Relaxed structures from a DFT study of interstitial H at the I2 stacking fault on (0001) in Os (P63/mmc)

They can include metastable forms and reference structures, such as a clean host or a free molecule. Learned potentials proposed many of the starting structures, and made any amorphous part.

A guest at one site (HOs144), relaxed in r2SCAN:
145
Lattice="8.2144 -4.7426 0 0 9.4852 0 -1.3691 -0.7904 25.9871" pbc="T T T"
Os 6.845 -3.954 2.114
Os 2.737 -1.582 2.113
Os 5.476 -1.582 2.114
Os 1.368 0.789 2.115
Os 4.106 0.789 2.113
Os 6.844 0.789 2.114
Os -0.001 3.161 2.113
Os 2.737 3.161 2.113
Os 5.476 3.161 2.114
Os 1.368 5.532 2.114
Os 4.106 5.532 2.114
Os -0.001 7.904 2.114
Os 4.107 -2.372 4.271
Os 6.844 -2.372 4.273
Os -0.001 -0.001 4.273
Os 2.738 0 4.273
Os 5.476 -0.001 4.273
Os 1.369 2.37 4.273
Os 4.106 2.37 4.271
Os 6.845 2.37 4.273
Os 0 4.742 4.271
Os 2.737 4.742 4.273
Os 5.476 4.742 4.273
Os 1.368 7.113 4.273
Os 6.846 -3.952 6.44
Os 2.739 -1.581 6.436
Os 5.476 -1.581 6.441
Os 1.37 0.791 6.44
Os 4.108 0.79 6.441
Os 6.846 0.79 6.441
Os 0 3.162 6.436
Os 2.739 3.162 6.441
Os 5.476 3.161 6.437
Os 1.37 5.532 6.441
Os 4.107 5.533 6.441
Os 0 7.904 6.44
Os 4.107 -2.37 8.577
Os 6.848 -2.368 8.58
Os 0.001 0 8.577
Os 2.742 -0.003 8.579
Os 5.478 0.001 8.583
Os 1.369 2.375 8.579
Os 4.11 2.372 8.577
Os 6.843 2.37 8.579
Os 0.001 4.741 8.577
Os 2.74 4.743 8.583
Os 5.475 4.74 8.579
Os 1.374 7.113 8.58
Os 6.803 -3.934 10.722
Os 2.741 -1.588 10.741
Os 5.471 -1.592 10.745
Os 1.404 0.81 10.723
Os 4.097 0.791 10.745
Os 6.848 0.79 10.745
Os -0.004 3.167 10.741
Os 2.734 3.152 10.745
Os 5.466 3.155 10.741
Os 1.358 5.533 10.745
Os 4.109 5.535 10.745
Os -0.005 7.858 10.722
H 0 0 11.873
Os 5.474 -3.156 13.005
Os 1.412 -0.809 13.024
Os 4.106 -0.793 13.001
Os 6.857 -0.791 13.001
Os 0.006 1.627 13.024
Os 2.749 1.586 13.005
Os 5.481 1.59 13.001
Os 6.811 3.932 13.023
Os 1.367 3.952 13.001
Os 4.118 3.951 13.001
Os 0.004 6.318 13.005
Os 2.744 6.333 13.001
Os 4.108 -2.373 15.169
Os 6.841 -2.371 15.166
Os -0.001 -0.001 15.169
Os 2.74 0.002 15.167
Os 5.475 -0.001 15.163
Os 1.372 2.371 15.167
Os 4.105 2.37 15.169
Os 6.846 2.367 15.167
Os 0 4.744 15.169
Os 2.737 4.741 15.163
Os 5.473 4.744 15.167
Os 1.367 7.109 15.166
Os 5.476 -3.162 17.31
Os 1.369 -0.791 17.306
Os 4.108 -0.791 17.305
Os 6.845 -0.79 17.305
Os 0 1.581 17.306
Os 2.739 1.581 17.309
Os 5.476 1.58 17.305
Os 1.369 3.952 17.305
Os 4.107 3.952 17.305
Os 6.845 3.951 17.306
Os 0 6.322 17.31
Os 2.738 6.323 17.305
Os 4.108 -2.371 19.475
Os 6.847 -2.371 19.473
Os 0.001 0 19.473
Os 2.739 0 19.473
Os 5.477 0 19.473
Os 1.37 2.372 19.473
Os 4.108 2.372 19.475
Os 6.846 2.371 19.473
Os 0.001 4.742 19.475
Os 2.739 4.743 19.473
Os 5.477 4.742 19.473
Os 1.371 7.114 19.473
Os 5.478 -3.162 21.633
Os 1.37 -0.79 21.632
Os 4.109 -0.79 21.632
Os 6.846 -0.79 21.632
Os 0.001 1.581 21.632
Os 2.739 1.581 21.632
Os 5.478 1.581 21.633
Os 1.371 3.953 21.632
Os 4.108 3.953 21.633
Os 6.847 3.953 21.631
Os 0.001 6.324 21.633
Os 2.739 6.324 21.632
Os 4.107 -2.371 23.787
Os 6.846 -2.372 23.786
Os 0 0 23.789
Os 2.738 0 23.787
Os 5.477 0 23.787
Os 1.369 2.371 23.787
Os 4.108 2.371 23.787
Os 6.845 2.371 23.786
Os 0 4.742 23.787
Os 2.738 4.742 23.787
Os 5.477 4.742 23.786
Os 1.369 7.114 23.786
Os 5.476 -3.162 25.947
Os 1.369 -0.791 25.947
Os 4.107 -0.791 25.946
Os 6.845 -0.791 25.946
Os 0 1.58 25.947
Os 2.738 1.58 25.946
Os 5.477 1.581 25.947
Os 1.369 3.952 25.946
Os 4.107 3.952 25.947
Os 6.845 3.952 25.944
Os 0 6.323 25.947
Os 2.738 6.323 25.946

A guest at one site (HOs144), relaxed in r2SCAN:
145
Lattice="8.2144 -4.7426 0 0 9.4852 0 -1.3691 -0.7904 25.9871" pbc="T T T"
Os 6.845 -3.953 2.115
Os 2.737 -1.582 2.115
Os 5.475 -1.581 2.115
Os 1.368 0.789 2.114
Os 4.106 0.789 2.116
Os 6.844 0.789 2.114
Os -0.001 3.161 2.115
Os 2.737 3.161 2.116
Os 5.475 3.161 2.114
Os 1.368 5.532 2.115
Os 4.106 5.532 2.114
Os -0.001 7.904 2.115
Os 4.106 -2.372 4.275
Os 6.845 -2.372 4.273
Os 0 -0.001 4.274
Os 2.737 -0.001 4.275
Os 5.475 -0.001 4.275
Os 1.368 2.371 4.275
Os 4.107 2.371 4.273
Os 6.845 2.371 4.275
Os 0 4.742 4.275
Os 2.737 4.742 4.275
Os 5.476 4.741 4.275
Os 1.368 7.113 4.273
Os 6.846 -3.952 6.443
Os 2.738 -1.582 6.443
Os 5.477 -1.581 6.441
Os 1.37 0.79 6.439
Os 4.108 0.79 6.443
Os 6.846 0.79 6.438
Os 0 3.162 6.443
Os 2.739 3.162 6.443
Os 5.476 3.161 6.441
Os 1.37 5.533 6.441
Os 4.108 5.533 6.438
Os 0 7.904 6.443
Os 4.11 -2.373 8.58
Os 6.846 -2.371 8.582
Os 0 0 8.581
Os 2.74 0 8.581
Os 5.48 0 8.58
Os 1.37 2.372 8.581
Os 4.109 2.372 8.581
Os 6.845 2.369 8.58
Os 0 4.746 8.58
Os 2.74 4.745 8.58
Os 5.475 4.743 8.58
Os 1.37 7.114 8.582
Os 6.843 -3.966 10.746
Os 2.744 -1.576 10.746
Os 5.459 -1.576 10.741
Os 1.363 0.787 10.729
Os 4.102 0.777 10.745
Os 6.84 0.787 10.741
Os 0.007 3.164 10.746
Os 2.724 3.163 10.745
Os 5.487 3.167 10.742
Os 1.365 5.515 10.741
Os 4.102 5.529 10.741
Os -0.012 7.908 10.746
Os 5.489 -3.152 13.004
Os 1.373 -0.856 12.971
Os 4.117 -0.793 12.992
Os 6.847 -0.8 13.003
Os -0.054 1.616 12.971
Os 2.801 1.617 12.972
Os 5.473 1.591 13.004
Os 4.114 3.943 13.004
Os 6.841 3.949 12.992
Os 1.373 3.961 12.992
Os 0.015 6.329 13.004
Os 2.731 6.329 13.003
H 1.373 0.792 13.925
Os 4.106 -2.372 15.163
Os 6.84 -2.37 15.17
Os -0.022 -0.013 15.182
Os 2.758 -0.013 15.182
Os 5.475 -0.002 15.163
Os 1.368 2.394 15.182
Os 4.111 2.373 15.169
Os 6.844 2.371 15.163
Os 0 4.741 15.163
Os 2.736 4.742 15.163
Os 5.475 4.741 15.163
Os 1.368 7.108 15.17
Os 5.474 -3.162 17.307
Os 1.369 -0.794 17.311
Os 4.109 -0.792 17.306
Os 6.844 -0.789 17.307
Os -0.003 1.582 17.311
Os 2.74 1.582 17.311
Os 5.478 1.581 17.307
Os 1.369 3.953 17.306
Os 4.108 3.953 17.307
Os 6.844 3.951 17.306
Os -0.001 6.321 17.307
Os 2.738 6.321 17.307
Os 4.108 -2.37 19.474
Os 6.846 -2.371 19.473
Os 0 -0.001 19.473
Os 2.74 -0.001 19.474
Os 5.477 -0.001 19.474
Os 1.37 2.373 19.474
Os 4.108 2.371 19.473
Os 6.846 2.372 19.474
Os 0.002 4.742 19.474
Os 2.738 4.743 19.474
Os 5.478 4.742 19.474
Os 1.37 7.114 19.473
Os 5.478 -3.161 21.633
Os 1.37 -0.79 21.633
Os 4.108 -0.79 21.634
Os 6.846 -0.791 21.634
Os 0.001 1.581 21.633
Os 2.739 1.581 21.633
Os 5.477 1.581 21.634
Os 1.37 3.952 21.634
Os 4.109 3.952 21.634
Os 6.846 3.952 21.634
Os 0.001 6.324 21.633
Os 2.739 6.324 21.634
Os 4.107 -2.371 23.788
Os 6.846 -2.372 23.788
Os 0 0 23.789
Os 2.738 0 23.79
Os 5.476 -0.001 23.788
Os 1.369 2.371 23.79
Os 4.107 2.371 23.787
Os 6.845 2.371 23.788
Os 0 4.742 23.788
Os 2.738 4.742 23.788
Os 5.477 4.742 23.788
Os 1.369 7.114 23.788
Os 5.476 -3.162 25.947
Os 1.369 -0.791 25.947
Os 4.107 -0.791 25.947
Os 6.845 -0.791 25.947
Os 0 1.581 25.947
Os 2.739 1.581 25.946
Os 5.476 1.581 25.947
Os 1.369 3.952 25.947
Os 4.107 3.952 25.947
Os 6.845 3.952 25.948
Os 0 6.323 25.947
Os 2.738 6.323 25.947

A guest at one site (HOs144), relaxed in r2SCAN:
145
Lattice="8.2144 -4.7426 0 0 9.4852 0 -1.3691 -0.7904 25.9871" pbc="T T T"
Os 6.845 -3.953 2.114
Os 2.738 -1.582 2.113
Os 5.475 -1.581 2.113
Os 1.368 0.789 2.112
Os 4.107 0.789 2.114
Os 6.845 0.789 2.113
Os 0 3.161 2.113
Os 2.737 3.161 2.114
Os 5.476 3.161 2.112
Os 1.369 5.531 2.113
Os 4.107 5.532 2.113
Os -0.001 7.904 2.114
Os 4.107 -2.372 4.272
Os 6.844 -2.372 4.269
Os -0.001 -0.001 4.272
Os 2.739 -0.001 4.273
Os 5.476 -0.001 4.272
Os 1.369 2.371 4.273
Os 4.107 2.371 4.269
Os 6.845 2.371 4.272
Os 0 4.742 4.272
Os 2.738 4.742 4.272
Os 5.476 4.741 4.272
Os 1.369 7.112 4.269
Os 6.844 -3.95 6.439
Os 2.738 -1.584 6.44
Os 5.477 -1.581 6.439
Os 1.37 0.79 6.432
Os 4.11 0.792 6.439
Os 6.846 0.79 6.437
Os -0.002 3.162 6.44
Os 2.742 3.163 6.439
Os 5.477 3.161 6.439
Os 1.37 5.533 6.439
Os 4.108 5.533 6.437
Os 0.001 7.901 6.439
Os 4.11 -2.373 8.579
Os 6.845 -2.37 8.581
Os -0.009 -0.006 8.57
Os 2.749 -0.005 8.571
Os 5.479 0 8.58
Os 1.371 2.383 8.571
Os 4.111 2.373 8.581
Os 6.846 2.37 8.58
Os 0.001 4.745 8.579
Os 2.74 4.744 8.58
Os 5.476 4.743 8.58
Os 1.371 7.111 8.581
Os 1.363 0.786 10.633
Os 6.844 -3.969 10.747
Os 2.748 -1.575 10.747
Os 5.457 -1.575 10.74
Os 4.103 0.773 10.746
Os 6.84 0.786 10.744
Os 0.011 3.166 10.747
Os 2.722 3.166 10.746
Os 5.489 3.169 10.74
Os 1.365 5.512 10.74
Os 4.101 5.529 10.744
Os -0.015 7.91 10.747
H 1.374 0.793 12.429
Os 5.483 -3.153 13.005
Os 1.373 -0.912 13.029
Os 4.104 -0.785 12.996
Os 6.846 -0.793 13.004
Os -0.103 1.644 13.029
Os 2.851 1.645 13.03
Os 5.479 1.589 13.004
Os 1.372 3.946 12.996
Os 4.117 3.95 13.004
Os 6.854 3.957 12.997
Os 0.012 6.324 13.005
Os 2.736 6.325 13.004
Os 4.106 -2.374 15.169
Os 6.836 -2.367 15.178
Os 0 -0.001 15.165
Os 2.737 0 15.165
Os 5.476 0 15.169
Os 1.369 2.369 15.165
Os 4.116 2.375 15.18
Os 6.845 2.369 15.169
Os -0.002 4.741 15.169
Os 2.739 4.741 15.169
Os 5.475 4.743 15.169
Os 1.369 7.103 15.178
Os 5.473 -3.163 17.31
Os 1.369 -0.791 17.311
Os 4.105 -0.79 17.301
Os 6.844 -0.789 17.31
Os 0 1.58 17.311
Os 2.737 1.58 17.312
Os 5.479 1.58 17.311
Os 1.369 3.949 17.301
Os 4.108 3.954 17.311
Os 6.848 3.953 17.301
Os -0.002 6.32 17.31
Os 2.74 6.321 17.31
Os 4.108 -2.37 19.476
Os 6.846 -2.371 19.474
Os 0 0 19.473
Os 2.74 -0.001 19.474
Os 5.477 -0.001 19.477
Os 1.37 2.372 19.474
Os 4.109 2.372 19.474
Os 6.846 2.373 19.477
Os 0.002 4.742 19.476
Os 2.738 4.742 19.477
Os 5.478 4.742 19.477
Os 1.37 7.113 19.474
Os 5.478 -3.162 21.633
Os 1.37 -0.79 21.633
Os 4.108 -0.79 21.633
Os 6.847 -0.791 21.634
Os 0.001 1.581 21.633
Os 2.739 1.581 21.632
Os 5.477 1.581 21.634
Os 1.37 3.952 21.633
Os 4.109 3.952 21.634
Os 6.847 3.952 21.633
Os 0.001 6.323 21.633
Os 2.739 6.324 21.634
Os 4.107 -2.371 23.788
Os 6.846 -2.372 23.787
Os 0 -0.001 23.787
Os 2.738 0 23.789
Os 5.476 0 23.788
Os 1.369 2.371 23.789
Os 4.108 2.371 23.786
Os 6.846 2.371 23.788
Os 0.001 4.742 23.788
Os 2.738 4.742 23.788
Os 5.477 4.742 23.788
Os 1.37 7.114 23.787
Os 5.477 -3.162 25.945
Os 1.369 -0.791 25.947
Os 4.107 -0.791 25.946
Os 6.846 -0.791 25.946
Os 0 1.58 25.947
Os 2.739 1.581 25.946
Os 5.477 1.581 25.946
Os 1.369 3.952 25.946
Os 4.108 3.952 25.946
Os 6.846 3.952 25.947
Os 0 6.323 25.945
Os 2.739 6.323 25.946

A guest at one site (HOs144), relaxed in r2SCAN:
145
Lattice="8.2144 -4.7426 0 0 9.4852 0 -1.3691 -0.7904 25.9871" pbc="T T T"
Os 6.845 -3.953 2.114
Os 2.737 -1.582 2.114
Os 5.475 -1.582 2.114
Os 1.368 0.789 2.114
Os 4.106 0.79 2.114
Os 6.844 0.789 2.114
Os -0.001 3.161 2.114
Os 2.737 3.161 2.114
Os 5.475 3.161 2.114
Os 1.368 5.532 2.114
Os 4.106 5.532 2.114
Os -0.001 7.904 2.114
Os 4.106 -2.372 4.273
Os 6.844 -2.372 4.273
Os -0.001 -0.001 4.273
Os 2.737 -0.001 4.273
Os 5.475 0 4.273
Os 1.368 2.371 4.273
Os 4.107 2.371 4.274
Os 6.845 2.371 4.273
Os -0.001 4.742 4.273
Os 2.738 4.742 4.273
Os 5.476 4.742 4.273
Os 1.368 7.113 4.273
Os 6.846 -3.952 6.441
Os 2.739 -1.581 6.441
Os 5.476 -1.581 6.441
Os 1.369 0.79 6.441
Os 4.107 0.79 6.441
Os 6.846 0.79 6.441
Os 0.001 3.161 6.441
Os 2.738 3.161 6.441
Os 5.477 3.162 6.441
Os 1.369 5.533 6.441
Os 4.108 5.533 6.441
Os 0 7.904 6.441
Os 4.108 -2.371 8.579
Os 6.846 -2.371 8.579
Os 0.001 0 8.58
Os 2.739 0 8.58
Os 5.478 0.001 8.579
Os 1.37 2.372 8.58
Os 4.108 2.372 8.579
Os 6.846 2.371 8.58
Os 0.001 4.743 8.579
Os 2.74 4.743 8.579
Os 5.477 4.743 8.58
Os 1.37 7.114 8.579
Os 6.841 -3.955 10.74
Os 2.734 -1.584 10.74
Os 5.474 -1.584 10.74
Os 1.365 0.788 10.743
Os 4.103 0.788 10.741
Os 6.841 0.788 10.741
Os -0.004 3.159 10.74
Os 2.734 3.159 10.741
Os 5.471 3.158 10.74
Os 1.365 5.532 10.74
Os 4.103 5.53 10.741
Os -0.005 7.902 10.74
Os 5.479 -3.159 12.995
Os 1.373 -0.792 12.993
Os 4.113 -0.789 12.991
Os 6.848 -0.787 12.995
Os 0.001 1.585 12.993
Os 2.746 1.585 12.993
Os 5.482 1.584 12.995
Os 1.373 3.956 12.991
Os 4.113 3.955 12.995
Os 6.848 3.953 12.991
Os 0.004 6.324 12.995
Os 2.742 6.324 12.995
Os -0.031 -0.018 15.141
Os 2.766 -0.018 15.14
Os 1.368 2.404 15.14
Os 4.107 -2.372 15.159
Os 6.837 -2.368 15.155
Os 5.475 -0.002 15.159
Os 4.113 2.374 15.154
Os 6.843 2.37 15.159
Os -0.001 4.742 15.159
Os 2.736 4.743 15.159
Os 5.475 4.74 15.159
Os 1.368 7.105 15.155
H 1.37 0.791 16.229
Os 5.476 -3.161 17.302
Os 1.368 -0.826 17.322
Os 4.114 -0.795 17.306
Os 6.843 -0.792 17.302
Os -0.031 1.598 17.322
Os 2.768 1.598 17.322
Os 5.476 1.582 17.301
Os 6.837 3.947 17.306
Os 1.369 3.96 17.306
Os 4.108 3.951 17.301
Os 0.001 6.322 17.302
Os 2.736 6.322 17.302
Os 4.108 -2.372 19.473
Os 6.843 -2.369 19.476
Os -0.003 -0.002 19.474
Os 2.742 -0.002 19.474
Os 5.478 0 19.473
Os 1.369 2.375 19.474
Os 4.111 2.373 19.476
Os 6.845 2.37 19.473
Os 0 4.744 19.473
Os 2.739 4.744 19.473
Os 5.476 4.742 19.473
Os 1.37 7.11 19.476
Os 5.477 -3.161 21.632
Os 1.37 -0.791 21.632
Os 4.108 -0.79 21.631
Os 6.846 -0.79 21.632
Os 0 1.581 21.632
Os 2.739 1.581 21.631
Os 5.477 1.581 21.632
Os 1.37 3.952 21.631
Os 4.108 3.952 21.632
Os 6.846 3.952 21.631
Os 0.001 6.323 21.632
Os 2.739 6.323 21.632
Os 4.107 -2.371 23.788
Os 6.845 -2.372 23.787
Os 0 0 23.788
Os 2.738 0 23.788
Os 5.476 -0.001 23.787
Os 1.369 2.371 23.788
Os 4.107 2.371 23.787
Os 6.845 2.371 23.787
Os 0 4.742 23.788
Os 2.738 4.742 23.787
Os 5.477 4.742 23.787
Os 1.369 7.114 23.787
Os 5.476 -3.162 25.947
Os 1.369 -0.791 25.947
Os 4.107 -0.791 25.947
Os 6.845 -0.791 25.947
Os 0 1.58 25.947
Os 2.738 1.581 25.947
Os 5.476 1.581 25.947
Os 1.369 3.952 25.947
Os 4.107 3.952 25.947
Os 6.845 3.952 25.947
Os 0 6.323 25.947
Os 2.738 6.323 25.947

A guest at one site (HOs144), relaxed in r2SCAN:
145
Lattice="8.2144 -4.7426 0 0 9.4852 0 -1.3691 -0.7904 25.9871" pbc="T T T"
Os 6.844 -3.953 2.117
Os 2.737 -1.582 2.115
Os 5.476 -1.582 2.117
Os 1.368 0.789 2.115
Os 4.107 0.789 2.116
Os 6.845 0.79 2.116
Os -0.001 3.161 2.115
Os 2.737 3.162 2.116
Os 5.476 3.161 2.115
Os 1.368 5.533 2.117
Os 4.106 5.533 2.116
Os -0.001 7.904 2.117
Os 4.106 -2.372 4.276
Os 6.845 -2.372 4.276
Os 0 0 4.276
Os 2.738 -0.001 4.276
Os 5.476 0 4.276
Os 1.369 2.371 4.276
Os 4.107 2.371 4.276
Os 6.845 2.371 4.276
Os -0.001 4.742 4.276
Os 2.738 4.742 4.276
Os 5.476 4.742 4.276
Os 1.369 7.113 4.276
Os 6.846 -3.952 6.444
Os 2.739 -1.581 6.444
Os 5.477 -1.581 6.444
Os 1.37 0.791 6.445
Os 4.108 0.791 6.444
Os 6.846 0.79 6.444
Os 0.001 3.162 6.444
Os 2.739 3.162 6.444
Os 5.477 3.162 6.444
Os 1.37 5.533 6.444
Os 4.108 5.533 6.444
Os 0.001 7.905 6.444
Os 4.108 -2.371 8.583
Os 6.846 -2.371 8.583
Os 0.001 0 8.583
Os 2.739 0.001 8.583
Os 5.477 0 8.583
Os 1.37 2.372 8.583
Os 4.108 2.372 8.583
Os 6.847 2.372 8.583
Os 0.001 4.743 8.583
Os 2.739 4.743 8.583
Os 5.478 4.743 8.583
Os 1.37 7.114 8.583
Os 6.842 -3.955 10.743
Os 2.734 -1.583 10.743
Os 5.473 -1.583 10.743
Os 1.365 0.788 10.743
Os 4.103 0.788 10.744
Os 6.841 0.788 10.743
Os -0.004 3.159 10.743
Os 2.734 3.159 10.744
Os 5.472 3.159 10.743
Os 1.365 5.53 10.743
Os 4.103 5.53 10.743
Os -0.004 7.902 10.743
Os 5.481 -3.159 12.996
Os 1.373 -0.788 12.996
Os 4.111 -0.788 12.997
Os 6.85 -0.788 12.996
Os 0.004 1.583 12.996
Os 2.742 1.583 12.996
Os 5.481 1.583 12.996
Os 1.373 3.954 12.997
Os 4.112 3.954 12.996
Os 6.849 3.954 12.997
Os 0.004 6.326 12.996
Os 2.742 6.326 12.996
Os 4.106 -2.372 15.156
Os 6.844 -2.372 15.156
Os -0.001 -0.001 15.157
Os 2.737 -0.001 15.157
Os 5.475 -0.001 15.156
Os 1.368 2.37 15.157
Os 4.106 2.37 15.156
Os 6.844 2.371 15.157
Os -0.001 4.742 15.156
Os 2.737 4.742 15.156
Os 5.475 4.742 15.157
Os 1.368 7.113 15.156
Os 5.475 -3.162 17.296
Os 1.369 -0.792 17.296
Os 4.107 -0.791 17.297
Os 6.845 -0.791 17.296
Os -0.001 1.581 17.296
Os 2.739 1.581 17.296
Os 5.476 1.58 17.296
Os 1.369 3.952 17.297
Os 4.107 3.952 17.296
Os 6.845 3.951 17.297
Os 0 6.323 17.296
Os 2.738 6.323 17.296
Os 4.109 -2.372 19.464
Os 6.843 -2.37 19.46
Os -0.003 -0.002 19.462
Os 2.742 -0.002 19.462
Os 5.478 0 19.465
Os 1.37 2.375 19.462
Os 4.111 2.373 19.46
Os 6.845 2.37 19.464
Os 0 4.744 19.464
Os 2.739 4.744 19.465
Os 5.476 4.743 19.464
Os 1.37 7.11 19.46
Os 5.478 -3.16 21.628
Os 1.37 -0.825 21.607
Os 4.115 -0.794 21.623
Os 6.845 -0.792 21.628
Os -0.029 1.598 21.607
Os 2.769 1.599 21.608
Os 5.477 1.583 21.628
Os 6.839 3.948 21.623
Os 1.37 3.961 21.623
Os 4.109 3.951 21.628
Os 0.003 6.323 21.628
Os 2.737 6.324 21.628
H 1.369 0.79 22.702
Os 4.108 -2.37 23.785
Os 6.838 -2.367 23.79
Os -0.03 -0.018 23.805
Os 2.768 -0.017 23.805
Os 5.476 -0.002 23.785
Os 1.369 2.406 23.805
Os 4.115 2.375 23.79
Os 6.844 2.373 23.785
Os 0.002 4.742 23.785
Os 2.737 4.743 23.785
Os 5.477 4.741 23.785
Os 1.369 7.105 23.79
Os 5.475 -3.162 25.948
Os 6.845 -0.79 25.949
Os 5.478 1.581 25.948
Os 4.108 3.953 25.948
Os 0 6.322 25.948
Os 2.739 6.322 25.949
Os 1.369 -0.794 25.95
Os 4.111 -0.792 25.952
Os -0.003 1.583 25.95
Os 2.742 1.583 25.95
Os 1.369 3.956 25.952
Os 6.842 3.95 25.952

A guest at one site (HOs144), relaxed in r2SCAN:
145
Lattice="8.2144 -4.7426 0 0 9.4852 0 -1.3691 -0.7904 25.9871" pbc="T T T"
Os 6.846 -3.952 2.121
Os 2.737 -1.583 2.121
Os 5.476 -1.583 2.12
Os 1.368 0.789 2.12
Os 4.106 0.789 2.115
Os 6.845 0.789 2.12
Os -0.002 3.161 2.121
Os 2.737 3.161 2.115
Os 5.476 3.161 2.116
Os 1.367 5.533 2.12
Os 4.107 5.533 2.12
Os 0 7.904 2.121
Os 4.107 -2.372 4.279
Os 6.845 -2.372 4.278
Os -0.001 -0.001 4.279
Os 2.738 0 4.279
Os 5.475 0 4.279
Os 1.369 2.371 4.279
Os 4.107 2.371 4.275
Os 6.844 2.371 4.279
Os -0.001 4.742 4.279
Os 2.737 4.741 4.279
Os 5.476 4.741 4.279
Os 1.368 7.113 4.278
Os 6.846 -3.952 6.446
Os 2.738 -1.581 6.446
Os 5.477 -1.581 6.446
Os 1.37 0.79 6.445
Os 4.107 0.791 6.447
Os 6.846 0.79 6.445
Os 0 3.161 6.446
Os 2.739 3.161 6.447
Os 5.476 3.161 6.446
Os 1.37 5.533 6.446
Os 4.108 5.533 6.445
Os 0.001 7.904 6.446
Os 4.109 -2.371 8.584
Os 6.846 -2.371 8.584
Os 0.001 0 8.584
Os 2.739 0 8.584
Os 5.477 0 8.584
Os 1.37 2.371 8.584
Os 4.109 2.372 8.583
Os 6.846 2.371 8.583
Os 0.001 4.743 8.584
Os 2.739 4.743 8.584
Os 5.477 4.743 8.583
Os 1.37 7.114 8.584
Os 6.841 -3.955 10.743
Os 2.734 -1.583 10.743
Os 5.473 -1.584 10.743
Os 1.366 0.788 10.743
Os 4.102 0.788 10.745
Os 6.841 0.788 10.743
Os -0.004 3.159 10.743
Os 2.734 3.158 10.745
Os 5.473 3.16 10.744
Os 1.365 5.531 10.743
Os 4.104 5.53 10.743
Os -0.005 7.901 10.743
Os 5.481 -3.159 12.996
Os 1.373 -0.788 12.997
Os 4.111 -0.788 12.997
Os 6.849 -0.788 12.995
Os 0.004 1.582 12.997
Os 2.743 1.583 12.994
Os 5.48 1.583 12.997
Os 1.373 3.954 12.997
Os 4.112 3.954 12.997
Os 6.85 3.954 12.995
Os 0.005 6.326 12.996
Os 2.742 6.325 12.995
Os 4.106 -2.372 15.155
Os 6.844 -2.372 15.155
Os -0.001 -0.001 15.154
Os 2.737 -0.001 15.157
Os 5.476 -0.001 15.154
Os 1.368 2.371 15.157
Os 4.107 2.371 15.157
Os 6.845 2.371 15.155
Os -0.001 4.742 15.155
Os 2.737 4.742 15.154
Os 5.476 4.742 15.155
Os 1.368 7.113 15.155
Os 5.476 -3.162 17.296
Os 1.367 -0.792 17.295
Os 4.109 -0.792 17.295
Os 6.845 -0.791 17.294
Os -0.002 1.58 17.295
Os 2.738 1.58 17.292
Os 5.478 1.58 17.295
Os 1.369 3.954 17.295
Os 4.108 3.954 17.295
Os 6.845 3.952 17.295
Os 0 6.323 17.296
Os 2.738 6.323 17.294
Os 4.108 -2.372 19.464
Os 6.846 -2.371 19.464
Os -0.002 -0.001 19.462
Os 2.739 -0.011 19.455
Os 5.48 -0.001 19.462
Os 1.361 2.377 19.455
Os 4.118 2.377 19.455
Os 6.847 2.372 19.464
Os 0 4.743 19.464
Os 2.739 4.745 19.462
Os 5.478 4.743 19.464
Os 1.37 7.113 19.464
Os 2.739 1.581 21.538
Os 5.478 -3.161 21.627
Os 1.369 -0.794 21.621
Os 4.11 -0.794 21.621
Os 6.845 -0.789 21.624
Os -0.003 1.582 21.621
Os 5.482 1.582 21.621
Os 1.368 3.956 21.621
Os 4.111 3.956 21.621
Os 6.848 3.953 21.624
Os 0.001 6.324 21.627
Os 2.739 6.322 21.624
H 2.74 1.581 23.276
Os 4.11 -2.373 23.786
Os 6.843 -2.373 23.786
Os 2.738 -0.092 23.818
Os 0.003 0.001 23.785
Os 5.474 0.002 23.785
Os 1.29 2.416 23.818
Os 4.187 2.417 23.818
Os 6.849 2.37 23.786
Os 0 4.745 23.786
Os 2.739 4.739 23.785
Os 5.477 4.746 23.786
Os 1.367 7.112 23.786
Os 5.476 -3.162 25.949
Os 2.738 1.581 25.946
Os 0 6.323 25.949
Os -1.366 -0.789 25.954
Os 1.362 -0.797 25.959
Os 4.114 -0.797 25.959
Os 6.843 -0.789 25.954
Os -0.009 1.578 25.959
Os 5.485 1.578 25.959
Os 1.367 3.961 25.959
Os 4.11 3.961 25.959
Os 2.739 6.32 25.954
